Relaxed point defects in MgZnSe6Al2Te2Ga2 (P-3m1)

Each is one defect in a periodic cell, named by the atoms that it adds and removes. Nearby atoms may have rearranged, and its site needn't be the most stable one. Unless it was free, the lattice is the bulk crystal's, which may come from another functional.

One interstitial Se atom (Al14Ga14Mg7Se43Te14Zn7, charge -1, atomic moments summing to 0.6 μB), relaxed in r2SCAN+rVV10:
99
Lattice="1.9808 10.2925 0 9.904 3.4308 0 3.9616 0 -26.1692" pbc="T T T"
Mg 11.918 6.84 -26.138
Mg 5.967 10.269 -26.107
Mg 9.898 10.252 -26.122
Se 8.01 2.278 -24.858
Se 5.982 5.639 -24.891
Se 9.916 5.722 -24.821
Se 11.913 9.123 -24.78
Se 13.896 12.514 -24.785
Se 13.869 5.696 -24.731
Se 7.896 9.166 -24.713
Al 8.22 2.321 -22.571
Al 6.085 5.441 -22.614
Al 9.782 6.028 -22.549
Al 11.916 9.135 -22.472
Al 14.178 12.129 -22.535
Al 3.946 2.32 -22.4
Al 7.708 9.46 -22.389
Se 8.103 4.534 -21.556
Se 6.271 1.453 -21.527
Se 6.159 7.518 -21.513
Se 13.981 8.055 -21.534
Se 9.777 8.279 -21.528
Se 12.083 11.396 -21.498
Se 3.466 0.112 -21.357
Se 11.643 5.677 -21.162
Te 7.889 9.162 -18.06
Te 3.943 2.306 -18.04
Te 7.904 2.307 -18.026
Te 5.916 5.709 -18.022
Te 9.831 5.732 -18.004
Te 11.853 9.155 -18.041
Te 13.818 12.578 -18.036
Ga 11.858 4.583 -16.775
Ga 5.919 8.008 -16.767
Ga 7.901 11.439 -16.762
Ga 3.932 4.578 -16.74
Ga 7.89 4.571 -16.708
Ga 9.87 8.022 -16.748
Ga 11.856 11.432 -16.738
Se 3.932 4.584 -14.413
Se 7.882 4.573 -14.384
Se 11.847 4.579 -14.441
Se 5.915 8.004 -14.434
Se 9.875 8.016 -14.419
Se 7.899 11.44 -14.43
Se 11.853 11.434 -14.411
Zn 5.918 10.291 -13.196
Zn 5.909 3.426 -13.104
Zn 9.876 3.422 -13.113
Zn 3.936 6.869 -13.114
Zn 7.909 6.865 -13.11
Zn 11.871 6.864 -13.127
Zn 9.882 10.288 -13.117
Se 3.943 2.269 -11.811
Se 7.901 2.272 -11.792
Se 5.923 5.716 -11.797
Se 9.899 5.708 -11.804
Se 3.948 9.149 -11.812
Se 7.902 9.143 -11.812
Se 11.87 9.137 -11.797
Ga 3.939 2.272 -9.493
Ga 7.897 2.271 -9.474
Ga 5.908 5.707 -9.478
Ga 9.877 5.7 -9.484
Ga 3.929 9.134 -9.493
Ga 7.894 9.129 -9.493
Ga 11.858 9.13 -9.478
Te 1.964 1.121 -8.195
Te 3.94 4.547 -8.185
Te 7.898 4.558 -8.187
Te 5.917 7.99 -8.19
Te 9.88 7.981 -8.191
Te 7.901 11.408 -8.192
Te 11.868 11.413 -8.183
Se 3.977 2.263 -4.743
Se 1.995 5.704 -4.744
Se 5.975 5.709 -4.723
Se 9.922 5.691 -4.725
Se 3.984 9.135 -4.728
Se 7.938 9.128 -4.741
Se 9.923 12.569 -4.727
Al 2.008 1.125 -3.7
Al 3.989 4.552 -3.731
Al 7.948 4.551 -3.689
Al 5.964 7.994 -3.698
Al 9.924 7.981 -3.722
Al 7.948 11.41 -3.721
Al 11.911 11.413 -3.711
Se 3.973 4.557 -1.46
Se 1.99 1.101 -1.419
Se 7.951 4.55 -1.404
Se 1.997 7.994 -1.433
Se 5.961 7.993 -1.415
Se 9.909 7.969 -1.444
Se 7.929 11.396 -1.445
Mg 5.962 3.407 -0.052
Mg 1.983 3.368 -0.022
Mg 3.98 6.865 -0.005
Mg 9.914 10.264 -0.033

One interstitial Te atom (Al14Ga14Mg7Se42Te15Zn7, charge -2), loosely relaxed in r2SCAN+rVV10:
99
Lattice="1.9808 10.2925 0 9.904 3.4308 0 3.9616 0 -26.1692" pbc="T T T"
Mg 5.96 3.432 -26.112
Mg 7.917 6.887 -26.105
Mg 13.849 10.275 -26.109
Mg 9.901 10.292 -26.03
Se 14.003 12.63 -24.95
Se 9.877 5.574 -24.938
Se 13.766 5.815 -24.93
Se 5.947 5.721 -24.763
Se 7.904 2.263 -24.703
Se 7.951 9.158 -24.687
Se 11.867 9.169 -24.699
Al 14.26 12.699 -22.661
Al 9.814 5.312 -22.649
Al 13.589 6.022 -22.64
Al 5.944 5.718 -22.448
Al 7.809 2.099 -22.33
Al 8.177 9.129 -22.319
Al 11.764 9.372 -22.329
Se 9.961 7.441 -21.753
Se 12.333 11.764 -21.777
Se 5.468 1.429 -21.71
Se 11.908 4.575 -21.616
Se 7.833 4.43 -21.477
Se 6.124 7.998 -21.488
Se 13.772 8.176 -21.481
Te 9.909 10.294 -20.593
Te 3.951 2.328 -18.001
Te 7.925 2.387 -17.951
Te 9.891 5.74 -17.987
Te 7.864 9.146 -17.951
Te 13.86 12.612 -17.982
Te 5.942 5.759 -17.922
Te 11.947 9.158 -17.939
Ga 11.885 4.604 -16.702
Ga 9.912 8.033 -16.725
Ga 7.923 11.465 -16.73
Ga 11.886 11.47 -16.703
Ga 3.984 4.57 -16.633
Ga 7.933 4.629 -16.623
Ga 5.919 8.038 -16.622
Se 11.874 4.613 -14.359
Se 9.899 8.037 -14.383
Se 7.905 11.472 -14.387
Se 11.896 11.488 -14.364
Se 3.998 4.6 -14.302
Se 7.918 4.655 -14.292
Se 5.911 8.031 -14.291
Zn 9.908 10.334 -13.209
Zn 11.907 6.906 -13.109
Zn 5.938 10.322 -13.067
Zn 5.96 3.455 -13.013
Zn 9.888 3.491 -13.037
Zn 3.958 6.901 -12.984
Zn 7.923 6.919 -12.978
Se 11.875 9.181 -11.751
Se 3.968 2.302 -11.727
Se 7.93 2.3 -11.741
Se 5.949 5.746 -11.681
Se 9.93 5.765 -11.716
Se 3.953 9.195 -11.71
Se 7.942 9.197 -11.74
Ga 3.949 2.3 -9.411
Ga 7.905 2.306 -9.423
Ga 5.929 5.739 -9.369
Ga 9.898 5.74 -9.398
Ga 3.943 9.173 -9.393
Ga 7.911 9.165 -9.422
Ga 11.871 9.166 -9.433
Te 1.979 1.16 -8.103
Te 3.94 4.583 -8.116
Te 7.925 4.58 -8.111
Te 5.939 8.032 -8.106
Te 9.9 8.024 -8.122
Te 7.918 11.446 -8.123
Te 11.872 11.44 -8.125
Se 1.983 5.718 -4.763
Se 5.924 5.728 -4.754
Se 9.928 5.731 -4.754
Se 3.972 2.279 -4.739
Se 7.919 9.144 -4.737
Se 3.968 9.159 -4.738
Se 9.908 12.554 -4.749
Al 7.932 4.57 -3.763
Al 1.988 1.143 -3.701
Al 3.952 4.56 -3.715
Al 5.945 7.997 -3.7
Al 9.914 8.016 -3.712
Al 7.934 11.426 -3.7
Al 11.908 11.42 -3.713
Se 7.916 4.576 -1.511
Se 2.026 1.162 -1.428
Se 3.939 4.567 -1.448
Se 1.996 7.994 -1.446
Se 5.901 8.036 -1.426
Se 9.901 8.024 -1.445
Se 7.91 11.381 -1.428
Mg 0.074 0.04 -0.053
Mg 5.925 3.345 -0.05
Mg 7.855 6.91 -0.037

One interstitial Te atom (Al14Ga14Mg7Se42Te15Zn7, charge -1, atomic moments summing to 0.6 μB), loosely relaxed in r2SCAN+rVV10:
99
Lattice="1.9808 10.2925 0 9.904 3.4308 0 3.9616 0 -26.1692" pbc="T T T"
Mg 6.023 3.429 -26.156
Mg 9.955 10.312 -26.141
Se 13.79 5.816 -24.964
Se 9.957 5.639 -24.921
Se 11.959 9.153 -24.861
Se 14.021 12.597 -24.915
Se 8.027 2.278 -24.766
Se 6.008 5.715 -24.813
Se 8.04 9.12 -24.762
Al 13.505 6.011 -22.687
Al 9.95 5.477 -22.636
Al 11.97 9.23 -22.555
Al 14.215 12.566 -22.632
Al 6.061 5.701 -22.514
Al 7.959 2.143 -22.416
Al 8.193 9.175 -22.414
Se 5.543 1.418 -22.149
Se 10.161 7.681 -21.708
Se 12.269 11.524 -21.7
Se 11.918 4.499 -21.584
Se 7.976 4.488 -21.509
Se 6.183 7.976 -21.514
Se 13.895 8.121 -21.522
Te 9.431 10.58 -20.445
Te 3.881 2.318 -17.98
Te 11.825 9.187 -17.95
Te 5.869 5.78 -17.895
Te 9.82 5.765 -17.937
Te 13.794 12.614 -17.932
Te 7.849 2.44 -17.817
Te 7.754 9.129 -17.825
Ga 5.859 1.184 -16.656
Ga 11.815 4.609 -16.662
Ga 9.844 8.044 -16.655
Ga 3.887 4.588 -16.65
Ga 11.817 11.475 -16.647
Ga 7.856 4.695 -16.55
Ga 5.803 8.019 -16.532
Se 3.933 4.593 -14.319
Se 11.833 4.592 -14.329
Se 9.86 8.024 -14.327
Se 7.864 11.453 -14.326
Se 11.849 11.465 -14.32
Se 7.872 4.648 -14.235
Se 5.857 8.005 -14.219
Zn 11.871 6.884 -13.095
Zn 9.884 10.309 -13.101
Zn 5.916 3.425 -13.011
Zn 9.864 3.46 -12.998
Zn 5.903 10.304 -13.002
Zn 3.918 6.863 -12.932
Zn 7.889 6.879 -12.901
Se 3.932 2.291 -11.708
Se 7.898 2.282 -11.708
Se 5.906 5.706 -11.652
Se 9.908 5.741 -11.687
Se 11.851 9.149 -11.709
Se 3.921 9.173 -11.681
Se 7.913 9.169 -11.699
Ga 3.921 2.289 -9.391
Ga 7.885 2.295 -9.39
Ga 9.879 5.728 -9.373
Ga 3.916 9.166 -9.368
Ga 7.889 9.155 -9.381
Ga 11.855 9.156 -9.39
Ga 5.9 5.723 -9.34
Te 1.957 1.147 -8.081
Te 3.922 4.565 -8.085
Te 7.904 4.572 -8.086
Te 5.911 8.018 -8.085
Te 9.877 8.011 -8.093
Te 7.891 11.441 -8.1
Te 11.852 11.434 -8.096
Se 2.025 5.741 -4.769
Se 5.959 5.736 -4.767
Se 9.949 5.739 -4.763
Se 3.99 9.183 -4.752
Se 7.953 9.167 -4.769
Se 9.937 12.575 -4.768
Se 3.991 2.302 -4.746
Al 7.957 4.581 -3.782
Al 5.978 8.019 -3.759
Al 9.946 8.032 -3.762
Al 2.015 1.165 -3.719
Al 3.991 4.582 -3.731
Al 7.961 11.446 -3.74
Al 11.931 11.446 -3.74
Se 4.003 4.571 -1.457
Se 7.972 4.558 -1.518
Se 2.055 8.012 -1.464
Se 5.946 8.044 -1.482
Se 9.969 8.023 -1.491
Se 7.969 11.414 -1.465
Se 2.048 1.168 -1.436
Mg 7.914 6.891 -0.178
Mg 6.001 3.385 -0.072
Mg 9.973 10.292 -0.055
Mg 4.019 6.865 -0.013
Mg 2.092 10.307 -0.044

One interstitial Mg atom (Al14Ga14Mg8Se42Te14Zn7, charge +2), relaxed in r2SCAN+rVV10:
99
Lattice="1.9808 10.2925 0 9.904 3.4308 0 3.9616 0 -26.1692" pbc="T T T"
Se 7.923 2.289 -24.8
Se 5.942 5.721 -24.799
Se 9.905 5.721 -24.799
Se 13.866 5.72 -24.797
Se 7.923 9.152 -24.797
Se 11.885 9.151 -24.801
Se 13.866 12.582 -24.796
Al 3.952 2.29 -22.516
Al 7.914 2.289 -22.519
Al 5.929 5.718 -22.518
Al 9.893 5.722 -22.518
Al 7.913 9.153 -22.516
Al 11.875 9.151 -22.521
Al 13.855 12.581 -22.515
Se 5.938 1.144 -21.491
Se 7.916 4.573 -21.498
Se 11.877 4.574 -21.493
Se 5.937 8 -21.494
Se 9.9 8.006 -21.498
Se 13.855 8.003 -21.495
Se 11.878 11.431 -21.499
Te 3.963 2.31 -18.11
Te 8.012 2.314 -18.128
Te 5.923 5.656 -18.139
Te 9.869 5.803 -18.131
Te 7.952 9.16 -18.111
Te 13.861 12.581 -18.107
Te 11.9 9.164 -17.998
Ga 11.831 4.613 -16.914
Ga 5.967 7.939 -16.919
Ga 7.997 11.486 -16.914
Ga 3.979 4.552 -16.753
Ga 7.941 4.587 -16.834
Ga 9.902 8.036 -16.748
Ga 11.928 11.454 -16.744
Se 11.724 4.665 -14.557
Se 5.935 7.814 -14.56
Se 8.088 11.529 -14.554
Se 7.924 4.582 -14.49
Se 3.941 4.502 -14.403
Se 9.86 8.066 -14.4
Mg 5.946 10.289 -14.45
Se 11.96 11.46 -14.393
Zn 5.985 3.493 -13.155
Zn 9.821 3.434 -13.139
Zn 3.948 6.745 -13.103
Zn 7.963 6.8 -13.145
Zn 11.804 6.914 -13.12
Zn 10.012 10.328 -13.117
Se 7.895 2.272 -11.816
Se 5.957 5.743 -11.814
Se 9.923 5.687 -11.814
Se 3.962 2.354 -11.685
Se 3.89 9.095 -11.678
Se 8.011 9.107 -11.685
Se 11.89 9.128 -11.75
Zn 5.942 10.273 -11.541
Ga 7.888 2.274 -9.468
Ga 5.935 5.732 -9.466
Ga 9.898 5.689 -9.465
Ga 11.87 9.132 -9.407
Ga 3.94 2.327 -9.313
Ga 3.904 9.108 -9.306
Ga 7.956 9.117 -9.311
Te 7.909 4.557 -8.2
Te 1.952 1.134 -8.105
Te 3.979 4.62 -8.111
Te 9.931 7.938 -8.108
Te 5.938 7.972 -8.101
Te 7.932 11.435 -8.106
Te 11.81 11.404 -8.111
Se 3.964 2.295 -4.736
Se 1.986 5.725 -4.727
Se 5.948 5.724 -4.732
Se 9.906 5.722 -4.729
Se 3.966 9.156 -4.734
Se 7.929 9.158 -4.733
Se 9.908 12.589 -4.73
Al 1.989 1.147 -3.708
Al 3.972 4.576 -3.707
Al 7.93 4.577 -3.706
Al 5.952 8.008 -3.71
Al 9.911 8.006 -3.708
Al 7.931 11.442 -3.709
Al 11.893 11.441 -3.708
Se 1.976 1.147 -1.427
Se 3.958 4.578 -1.427
Se 7.92 4.578 -1.425
Se 1.978 8.009 -1.427
Se 5.939 8.009 -1.429
Se 9.9 8.009 -1.427
Se 7.919 11.44 -1.428
Mg 1.978 3.434 -0.027
Mg 5.941 3.433 -0.027
Mg 9.902 3.433 -0.026
Mg 3.96 6.865 -0.027
Mg 7.922 6.865 -0.028
Mg 5.94 10.295 -0.029
Mg 9.902 10.296 -0.028

One interstitial Mg atom (Al14Ga14Mg8Se42Te14Zn7, charge +1, atomic moments summing to 0.5 μB), relaxed in r2SCAN+rVV10:
99
Lattice="1.9808 10.2925 0 9.904 3.4308 0 3.9616 0 -26.1692" pbc="T T T"
Se 7.922 2.288 -24.802
Se 5.942 5.721 -24.801
Se 9.904 5.72 -24.801
Se 13.866 5.721 -24.799
Se 7.922 9.151 -24.799
Se 11.885 9.151 -24.804
Se 13.866 12.582 -24.798
Al 3.95 2.289 -22.515
Al 7.913 2.288 -22.519
Al 5.928 5.717 -22.517
Al 9.892 5.722 -22.518
Al 7.913 9.151 -22.516
Al 11.873 9.15 -22.521
Al 13.853 12.579 -22.514
Se 5.936 1.142 -21.5
Se 7.915 4.571 -21.506
Se 11.875 4.572 -21.5
Se 5.935 8 -21.5
Se 9.898 8.005 -21.504
Se 13.853 8.002 -21.502
Se 11.876 11.429 -21.504
Te 5.941 5.656 -18.151
Te 3.978 2.312 -18.123
Te 8.02 2.318 -18.141
Te 9.872 5.813 -18.143
Te 7.964 9.165 -18.121
Te 13.871 12.59 -18.117
Te 11.906 9.17 -18.011
Ga 11.84 4.622 -16.921
Ga 5.971 7.941 -16.927
Ga 8.005 11.487 -16.916
Ga 3.988 4.556 -16.764
Ga 7.951 4.587 -16.84
Ga 9.909 8.04 -16.754
Ga 11.935 11.458 -16.752
Se 11.722 4.663 -14.562
Se 5.938 7.812 -14.566
Se 8.087 11.528 -14.556
Se 7.918 4.582 -14.493
Se 3.94 4.502 -14.409
Se 9.859 8.066 -14.402
Mg 5.945 10.286 -14.409
Se 11.958 11.458 -14.399
Zn 9.819 3.435 -13.143
Zn 5.983 3.494 -13.15
Zn 3.954 6.75 -13.11
Zn 7.963 6.802 -13.142
Zn 11.81 6.914 -13.122
Zn 10.012 10.328 -13.113
Se 7.9 2.276 -11.809
Se 5.961 5.745 -11.812
Se 9.928 5.689 -11.816
Se 11.899 9.13 -11.75
Se 3.968 2.356 -11.682
Se 3.888 9.094 -11.682
Se 8.011 9.116 -11.685
Zn 5.936 10.274 -11.529
Ga 7.882 2.268 -9.458
Ga 5.919 5.721 -9.458
Ga 9.889 5.683 -9.463
Ga 11.853 9.131 -9.403
Ga 3.933 2.329 -9.306
Ga 3.893 9.104 -9.308
Ga 7.957 9.106 -9.307
Te 7.902 4.55 -8.189
Te 1.936 1.128 -8.102
Te 3.952 4.626 -8.093
Te 9.932 7.915 -8.091
Te 5.925 7.968 -8.103
Te 7.92 11.427 -8.104
Te 11.797 11.395 -8.094
Se 3.966 2.297 -4.728
Se 1.988 5.727 -4.72
Se 5.951 5.725 -4.723
Se 9.907 5.725 -4.721
Se 3.968 9.158 -4.726
Se 7.932 9.159 -4.726
Se 9.91 12.591 -4.722
Al 1.99 1.148 -3.709
Al 3.973 4.578 -3.708
Al 7.932 4.578 -3.705
Al 5.953 8.009 -3.712
Al 9.914 8.008 -3.708
Al 7.933 11.443 -3.71
Al 11.894 11.441 -3.708
Se 1.978 1.148 -1.425
Se 3.96 4.578 -1.424
Se 7.92 4.578 -1.422
Se 1.979 8.011 -1.424
Se 5.94 8.009 -1.428
Se 9.901 8.01 -1.425
Se 7.92 11.44 -1.426
Mg 1.979 3.435 -0.028
Mg 5.941 3.433 -0.027
Mg 9.902 3.434 -0.026
Mg 3.961 6.865 -0.028
Mg 7.922 6.865 -0.028
Mg 5.94 10.295 -0.03
Mg 9.903 10.297 -0.029

One interstitial Zn atom (Al14Ga14Mg7Se42Te14Zn8, charge +2), relaxed in r2SCAN+rVV10:
99
Lattice="1.9808 10.2925 0 9.904 3.4308 0 3.9616 0 -26.1692" pbc="T T T"
Se 7.923 2.285 -24.789
Se 5.942 5.716 -24.789
Se 9.904 5.716 -24.788
Se 13.866 5.716 -24.787
Se 7.923 9.147 -24.788
Se 11.885 9.147 -24.791
Se 13.866 12.578 -24.786
Al 3.949 2.285 -22.507
Al 7.912 2.284 -22.509
Al 5.929 5.711 -22.508
Al 9.888 5.717 -22.508
Al 7.912 9.144 -22.508
Al 11.872 9.145 -22.511
Al 13.85 12.573 -22.507
Se 5.936 1.136 -21.484
Se 7.914 4.566 -21.482
Se 11.874 4.567 -21.487
Se 5.934 7.995 -21.485
Se 9.898 7.999 -21.484
Se 13.854 7.999 -21.485
Se 11.874 11.424 -21.485
Te 3.968 2.313 -18.125
Te 8 2.307 -18.118
Te 5.93 5.66 -18.124
Te 9.87 5.784 -18.124
Te 7.954 9.148 -18.129
Te 13.853 12.58 -18.12
Te 11.898 9.163 -18.014
Ga 11.853 4.605 -16.919
Ga 5.962 7.957 -16.923
Ga 7.98 11.464 -16.922
Ga 3.977 4.55 -16.76
Ga 7.941 4.579 -16.825
Ga 9.903 8.026 -16.763
Ga 11.922 11.449 -16.751
Se 11.803 4.614 -14.552
Se 5.938 7.915 -14.555
Se 8.006 11.48 -14.557
Se 7.92 4.587 -14.482
Zn 5.951 10.294 -14.524
Se 3.958 4.529 -14.411
Se 9.879 8.033 -14.413
Se 11.925 11.464 -14.402
Zn 9.817 3.431 -13.117
Zn 5.978 3.512 -13.129
Zn 3.927 6.797 -13.111
Zn 7.977 6.812 -13.137
Zn 11.849 6.905 -13.121
Zn 9.991 10.29 -13.111
Se 7.883 2.262 -11.837
Se 9.94 5.69 -11.829
Se 5.95 5.77 -11.833
Se 11.89 9.134 -11.758
Se 3.97 2.377 -11.683
Se 3.884 9.106 -11.683
Se 8.009 9.109 -11.689
Zn 5.94 10.293 -11.719
Ga 7.883 2.276 -9.488
Ga 5.928 5.746 -9.484
Ga 9.906 5.696 -9.48
Ga 11.867 9.144 -9.416
Ga 3.943 2.336 -9.316
Ga 3.908 9.12 -9.316
Ga 7.954 9.125 -9.321
Te 7.907 4.564 -8.229
Te 1.954 1.144 -8.111
Te 3.978 4.635 -8.115
Te 9.933 7.942 -8.118
Te 5.938 7.981 -8.111
Te 7.935 11.442 -8.113
Te 11.806 11.417 -8.122
Se 3.967 2.295 -4.722
Se 1.988 5.725 -4.719
Se 5.952 5.723 -4.719
Se 9.908 5.723 -4.719
Se 3.968 9.155 -4.723
Se 7.932 9.156 -4.723
Se 9.911 12.588 -4.721
Al 1.99 1.146 -3.697
Al 3.974 4.578 -3.697
Al 7.934 4.575 -3.694
Al 5.954 8.007 -3.699
Al 9.915 8.006 -3.697
Al 7.936 11.44 -3.698
Al 11.894 11.439 -3.697
Se 1.978 1.144 -1.416
Se 3.96 4.574 -1.415
Se 7.92 4.575 -1.413
Se 1.979 8.006 -1.415
Se 5.94 8.006 -1.417
Se 9.901 8.006 -1.416
Se 7.92 11.437 -1.417
Mg 1.979 3.431 -0.017
Mg 5.941 3.429 -0.016
Mg 9.903 3.43 -0.016
Mg 3.961 6.861 -0.017
Mg 7.922 6.861 -0.017
Mg 5.941 10.291 -0.019
Mg 9.903 10.293 -0.018

One interstitial Zn atom (Al14Ga14Mg7Se42Te14Zn8, charge +1, atomic moments summing to 0.5 μB), relaxed in r2SCAN+rVV10:
99
Lattice="1.9808 10.2925 0 9.904 3.4308 0 3.9616 0 -26.1692" pbc="T T T"
Se 7.921 2.284 -24.793
Se 5.941 5.716 -24.792
Se 9.902 5.715 -24.792
Se 13.864 5.716 -24.791
Se 7.922 9.147 -24.792
Se 11.884 9.147 -24.796
Se 13.864 12.577 -24.79
Al 3.945 2.284 -22.508
Al 7.91 2.281 -22.51
Al 5.925 5.713 -22.509
Al 9.891 5.715 -22.509
Al 7.91 9.145 -22.509
Al 11.872 9.143 -22.514
Al 13.851 12.572 -22.507
Se 5.931 1.137 -21.493
Se 7.912 4.565 -21.501
Se 11.872 4.564 -21.493
Se 5.934 7.995 -21.492
Se 9.896 7.999 -21.498
Se 13.852 7.997 -21.493
Se 11.874 11.422 -21.497
Te 3.978 2.314 -18.124
Te 8.017 2.32 -18.135
Te 5.953 5.653 -18.139
Te 9.869 5.805 -18.132
Te 7.967 9.157 -18.126
Te 13.865 12.587 -18.117
Te 11.904 9.165 -18.017
Ga 11.855 4.614 -16.918
Ga 5.969 7.954 -16.926
Ga 7.991 11.473 -16.919
Ga 3.991 4.557 -16.768
Ga 7.954 4.581 -16.824
Ga 9.909 8.035 -16.758
Ga 11.93 11.453 -16.758
Se 11.812 4.609 -14.551
Se 5.94 7.918 -14.557
Se 8.014 11.488 -14.556
Se 7.923 4.589 -14.479
Zn 5.965 10.297 -14.479
Se 3.96 4.529 -14.415
Se 9.879 8.032 -14.408
Se 11.92 11.46 -14.408
Zn 9.833 3.433 -13.12
Zn 5.979 3.503 -13.126
Zn 3.936 6.796 -13.115
Zn 7.97 6.82 -13.125
Zn 11.856 6.902 -13.118
Zn 9.983 10.294 -13.107
Se 7.894 2.267 -11.827
Se 9.942 5.694 -11.824
Se 5.953 5.766 -11.825
Se 11.894 9.136 -11.757
Zn 5.925 10.293 -11.754
Se 3.974 2.378 -11.676
Se 3.878 9.097 -11.679
Se 8.001 9.12 -11.685
Ga 7.88 2.269 -9.476
Ga 5.914 5.735 -9.471
Ga 9.897 5.688 -9.474
Ga 11.854 9.138 -9.413
Ga 3.934 2.339 -9.309
Ga 3.895 9.111 -9.315
Ga 7.952 9.115 -9.318
Te 7.9 4.556 -8.214
Te 1.94 1.134 -8.107
Te 3.954 4.641 -8.096
Te 9.935 7.921 -8.101
Te 5.925 7.978 -8.111
Te 7.922 11.435 -8.115
Te 11.792 11.401 -8.101
Se 3.967 2.296 -4.72
Se 1.988 5.725 -4.712
Se 5.952 5.725 -4.717
Se 9.908 5.723 -4.712
Se 3.969 9.155 -4.718
Se 7.932 9.158 -4.719
Se 9.911 12.591 -4.714
Al 1.991 1.146 -3.702
Al 3.975 4.578 -3.702
Al 7.932 4.578 -3.696
Al 5.955 8.007 -3.704
Al 9.914 8.007 -3.701
Al 7.934 11.441 -3.703
Al 11.894 11.44 -3.701
Se 1.977 1.144 -1.418
Se 3.959 4.575 -1.418
Se 7.92 4.575 -1.413
Se 1.979 8.007 -1.417
Se 5.94 8.006 -1.42
Se 9.9 8.006 -1.417
Se 7.92 11.437 -1.419
Mg 1.979 3.431 -0.02
Mg 5.94 3.429 -0.019
Mg 9.902 3.43 -0.018
Mg 3.96 6.861 -0.02
Mg 7.92 6.861 -0.02
Mg 5.94 10.291 -0.022
Mg 9.903 10.292 -0.02

One interstitial Ga atom (Al14Ga15Mg7Se42Te14Zn7, charge +3), loosely relaxed in r2SCAN+rVV10:
99
Lattice="1.9808 10.2925 0 9.904 3.4308 0 3.9616 0 -26.1692" pbc="T T T"
Se 7.912 2.293 -24.81
Se 5.932 5.725 -24.808
Se 9.894 5.722 -24.809
Se 13.855 5.723 -24.807
Se 7.912 9.155 -24.809
Se 11.875 9.154 -24.816
Se 13.856 12.584 -24.807
Al 3.943 2.296 -22.522
Al 7.909 2.291 -22.524
Al 5.924 5.718 -22.523
Al 9.881 5.723 -22.523
Al 7.91 9.149 -22.523
Al 11.865 9.154 -22.53
Al 13.841 12.58 -22.522
Se 5.931 1.143 -21.505
Se 7.909 4.572 -21.5
Se 11.869 4.575 -21.505
Se 5.928 8.004 -21.505
Se 9.897 8.005 -21.503
Se 13.847 8.01 -21.504
Se 11.868 11.429 -21.5
Te 3.957 2.358 -18.201
Te 7.979 9.142 -18.201
Te 13.813 12.56 -18.195
Te 8.02 2.334 -18.139
Te 5.919 5.649 -18.142
Te 9.835 5.814 -18.147
Te 11.892 9.177 -18.008
Ga 5.975 1.178 -17.053
Ga 11.856 4.602 -17.055
Ga 5.957 7.991 -17.047
Ga 3.966 4.56 -16.761
Ga 7.932 4.593 -16.825
Ga 9.897 8.04 -16.757
Ga 11.917 11.459 -16.742
Se 11.799 4.613 -14.674
Se 5.941 7.94 -14.665
Se 7.992 11.481 -14.673
Se 7.913 4.589 -14.476
Ga 5.939 10.309 -14.512
Se 3.947 4.553 -14.405
Se 9.876 8.024 -14.4
Se 11.911 11.46 -14.386
Zn 9.771 3.388 -13.058
Zn 5.948 3.543 -13.119
Zn 8.016 6.793 -13.08
Zn 11.862 6.916 -13.078
Zn 3.9 6.803 -13.034
Zn 10.006 10.255 -13.045
Se 7.835 2.239 -11.842
Se 9.97 5.653 -11.834
Se 5.955 5.792 -11.84
Zn 5.94 10.273 -11.779
Se 3.97 2.367 -11.688
Se 3.872 9.1 -11.669
Se 8.012 9.089 -11.679
Se 11.891 9.117 -11.719
Ga 7.875 2.252 -9.481
Ga 5.926 5.747 -9.479
Ga 9.919 5.681 -9.472
Ga 11.869 9.127 -9.366
Ga 3.943 2.319 -9.313
Ga 3.916 9.106 -9.296
Ga 7.95 9.116 -9.304
Te 7.908 4.551 -8.247
Te 1.96 1.132 -8.104
Te 3.992 4.62 -8.105
Te 9.929 7.918 -8.099
Te 5.94 7.969 -8.094
Te 7.93 11.429 -8.104
Te 11.803 11.409 -8.106
Se 3.977 2.293 -4.758
Se 1.998 5.72 -4.754
Se 5.96 5.722 -4.753
Se 3.977 9.151 -4.756
Se 7.941 9.153 -4.755
Se 9.918 12.585 -4.751
Se 9.919 5.717 -4.748
Al 2.003 1.141 -3.732
Al 3.985 4.574 -3.731
Al 7.942 4.573 -3.73
Al 5.964 8.004 -3.733
Al 9.925 8.003 -3.733
Al 7.942 11.437 -3.733
Al 11.904 11.435 -3.733
Se 1.993 1.141 -1.446
Se 3.975 4.572 -1.445
Se 7.936 4.571 -1.444
Se 1.995 8.003 -1.446
Se 5.955 8.003 -1.446
Se 9.917 8.002 -1.447
Se 7.935 11.434 -1.447
Mg 1.981 3.433 -0.043
Mg 5.944 3.431 -0.043
Mg 9.905 3.432 -0.043
Mg 3.963 6.863 -0.042
Mg 7.924 6.862 -0.045
Mg 5.943 10.294 -0.045
Mg 9.906 10.294 -0.045
